Relaxed structures: Cmcm BaPd(010) on Fm-3m TaN(100)

5 cells of BaPd(010) on 10 of TaN(100), with [10-2] along [01-2]; the film is strained by −0.1% and −4.8% in the plane and +4.0% along its normal. The learned potential PET-MAD placed the film on the substrate, for up to three pairs of terminations. DFT then relaxed up to 6 Å on each side of the interface, with the rest of the substrate held and the rest of the film rigid, and the same atoms of each slab alone.

The interface (20 Ba, 60 N, 20 Pd and 60 Ta atoms), relaxed in r2SCAN+rVV10:
160
Lattice="3.1032 9.3095 0 -9.3095 3.1032 0 0 0 38.4" pbc="T T F"
N -6.484 3.003 7.34
N -3.381 3.003 7.34
N -0.277 3.003 7.34
N -6.484 6.106 7.34
N -3.381 6.106 7.34
N -0.277 6.106 7.34
N -6.484 9.209 7.34
N -3.381 9.209 7.34
N -0.277 9.209 7.34
N 2.826 9.209 7.34
Ta -1.831 1.448 7.701
Ta -8.037 4.551 7.701
Ta -4.934 4.551 7.701
Ta -1.831 4.551 7.701
Ta 1.272 4.551 7.701
Ta -4.934 7.654 7.701
Ta -1.831 7.654 7.701
Ta 1.272 7.654 7.701
Ta -4.934 10.757 7.701
Ta -1.831 10.757 7.701
Ta -6.444 3.025 9.626
Ta -3.341 3.025 9.626
Ta -0.238 3.025 9.626
Ta -6.444 6.128 9.626
Ta -3.341 6.128 9.626
Ta -0.238 6.128 9.626
Ta -6.444 9.231 9.626
Ta -3.341 9.231 9.626
Ta -0.238 9.231 9.626
Ta 2.865 9.231 9.626
N -1.789 1.476 9.877
N -7.995 4.58 9.877
N -4.892 4.58 9.877
N -1.789 4.58 9.877
N 1.314 4.58 9.877
N -4.892 7.683 9.877
N -1.789 7.683 9.877
N 1.314 7.683 9.877
N -4.892 10.786 9.877
N -1.789 10.786 9.877
N -6.507 3.011 11.881
N -3.404 3.011 11.881
N -0.301 3.011 11.881
N -6.507 6.114 11.881
N -3.404 6.114 11.881
N -0.301 6.114 11.881
N -6.507 9.217 11.881
N -3.404 9.217 11.881
N -0.301 9.217 11.881
N 2.802 9.217 11.881
Ta -1.844 1.462 12.092
Ta -8.05 4.565 12.092
Ta -4.947 4.565 12.092
Ta -1.844 4.565 12.092
Ta 1.259 4.565 12.092
Ta -4.947 7.668 12.092
Ta -1.844 7.668 12.092
Ta 1.259 7.668 12.092
Ta -4.947 10.771 12.092
Ta -1.844 10.771 12.092
Ta -3.457 3.031 14.093
Ta -0.084 3.04 14.107
Ta -6.275 3.058 14.085
Ta -6.583 6.107 14.112
Ta -3.171 6.137 14.087
Ta -0.383 6.116 14.111
Ta -3.485 9.225 14.101
Ta -0.076 9.246 14.082
Ta 2.731 9.199 14.089
Ta -6.284 9.252 14.09
N -1.756 1.605 14.302
N -8.005 4.421 14.279
N -1.777 4.433 14.31
N -4.848 4.734 14.314
N 1.342 4.727 14.286
N -4.889 7.532 14.299
N 1.302 7.526 14.309
N -1.766 7.838 14.275
N -1.777 10.658 14.292
N -4.846 10.936 14.289
N -6.391 3.128 16.304
N -6.395 6.065 16.341
N -3.233 6.246 16.34
N -6.442 9.232 16.3
N -3.292 9.154 16.314
N 2.818 9.174 16.281
N -0.218 9.308 16.326
N -3.349 2.963 16.36
N -0.312 3.095 16.361
N -0.3 5.973 16.375
Ta -4.837 10.791 16.45
Ta -1.761 1.498 16.525
Ta 1.327 4.549 16.487
Ta -8.038 4.613 16.451
Ta -4.725 4.631 16.54
Ta -4.886 7.606 16.505
Ta 1.181 7.625 16.492
Ta -1.624 7.679 16.48
Ta -1.812 10.786 16.495
Ta -1.953 4.567 16.586
Ta 2.968 9.223 18.342
Ta -6.489 2.919 18.378
Ta -6.396 9.309 18.377
Ta -3.488 9.317 18.412
Ta 0.037 2.942 18.54
Ta -6.521 6.128 18.5
Ta -0.139 9.367 18.519
Ta -3.362 2.749 18.624
N -1.777 4.579 18.624
Ta -3.576 6.102 18.613
Ta -0.056 6.358 18.597
N -1.828 7.695 18.597
N -4.953 4.455 18.74
N -1.583 1.509 18.776
N -7.885 4.468 18.794
N 1.325 4.697 18.756
N -4.96 7.734 18.821
N 1.443 7.802 18.822
N -1.896 10.672 18.8
N -4.925 10.804 18.9
Ba -5.692 3.812 21.443
Ba -1.487 4.37 21.353
Ba -2.053 8.593 21.357
Ba 2.243 9.275 21.434
Ba -6.341 8.074 21.461
Pd -3.306 1.825 21.572
Pd -8.261 5.669 21.848
Pd -3.875 6.211 21.893
Pd 0.366 6.765 21.924
Pd -4.516 10.565 22.467
Pd 0.13 9.015 23.742
Pd -7.984 3.599 23.838
Pd -3.604 4.036 23.823
Pd 0.763 4.642 23.828
Pd -4.179 8.256 23.921
Ba -1.145 2.22 24.62
Ba -1.705 6.493 24.642
Ba -6.086 5.901 24.704
Ba -6.72 10.259 24.711
Ba -2.305 10.862 24.656
Ba -7.935 3.426 27.342
Ba -3.59 4.047 27.342
Ba 0.754 4.667 27.342
Ba -4.211 8.391 27.342
Ba 0.133 9.012 27.342
Pd -1.104 2.19 28.178
Pd -6.069 5.914 28.178
Pd -1.725 6.534 28.178
Pd -6.69 10.258 28.178
Pd -2.345 10.879 28.178
Pd -5.767 3.738 29.809
Pd -1.423 4.359 29.809
Pd -6.388 8.082 29.809
Pd -2.043 8.703 29.809
Pd 2.301 9.324 29.809
Ba -3.28 1.875 30.783
Ba -8.245 5.599 30.783
Ba -3.901 6.219 30.783
Ba 0.444 6.84 30.783
Ba -4.522 10.564 30.783

The strained slab of Cmcm BaPd(010) alone (20 Ba and 20 Pd atoms), relaxed in r2SCAN+rVV10:
40
Lattice="3.1032 9.3095 0 -9.3095 3.1032 0 0 0 23.04" pbc="T T F"
Ba -5.465 3.711 6.741
Ba -1.118 4.329 6.738
Ba -6.089 8.055 6.737
Ba -1.738 8.674 6.739
Ba 2.606 9.296 6.742
Pd -2.988 1.852 7.722
Pd -7.956 5.579 7.714
Pd -3.608 6.19 7.712
Pd 0.742 6.813 7.713
Pd -4.224 10.538 7.724
Pd -7.634 3.408 9.348
Pd 0.434 8.985 9.348
Pd -3.289 4.025 9.359
Pd 1.054 4.645 9.351
Pd -3.91 8.362 9.354
Ba -0.808 2.159 10.18
Ba -5.77 5.883 10.178
Ba -1.432 6.502 10.178
Ba -6.394 10.224 10.179
Ba -2.049 10.845 10.179
Ba -7.634 3.394 12.861
Ba -3.289 4.015 12.861
Ba 1.055 4.635 12.861
Ba -3.91 8.359 12.861
Ba 0.434 8.98 12.861
Pd -0.803 2.158 13.697
Pd -5.768 5.882 13.697
Pd -1.424 6.502 13.697
Pd -6.389 10.226 13.697
Pd -2.044 10.847 13.697
Pd -5.466 3.706 15.329
Pd -1.122 4.326 15.329
Pd -6.087 8.05 15.329
Pd -1.742 8.671 15.329
Pd 2.602 9.292 15.329
Ba -2.979 1.843 16.303
Ba -7.944 5.566 16.303
Ba -3.6 6.187 16.303
Ba 0.745 6.808 16.303
Ba -4.221 10.531 16.303
